Relaxed structures: GaP/AlAs on GaAs0.75P0.25(001)

Each layer is strained to the substrate's lattice, and an alloy is one quasirandom cell.

Bulk GaP, strained in its (001) plane (GaP), relaxed in r2SCAN+rVV10:
{"group": "I-4m2", "cell": {"a": 3.958, "c": 5.287}, "sites": [["Ga", "2a", 0, 0, 0], ["P", "2d", 0, 0.5, 0.75]]}

A superlattice of the two layers (6 Al, 6 As, 6 Ga and 6 P atoms), relaxed in r2SCAN:
24
Lattice="3.9577 0 0 0 3.9577 0 0 0 33.0564" pbc="T T T"
Ga 0 0 0.65
P 1.979 0 1.975
Ga 1.979 1.979 3.3
P 0 1.979 4.623
Ga 0 0 5.947
P 1.979 0 7.27
Ga 1.979 1.979 8.594
P 0 1.979 9.917
Ga 0 0 11.24
P 1.979 0 12.563
Ga 1.979 1.979 13.888
P 0 1.979 15.221
Al 0 0 16.546
As 1.979 0 17.973
Al 1.979 1.979 19.402
As 0 1.979 20.833
Al 0 0 22.264
As 1.979 0 23.696
Al 1.979 1.979 25.127
As 0 1.979 26.558
Al 0 0 27.99
As 1.979 0 29.421
Al 1.979 1.979 30.852
As 0 1.979 32.276
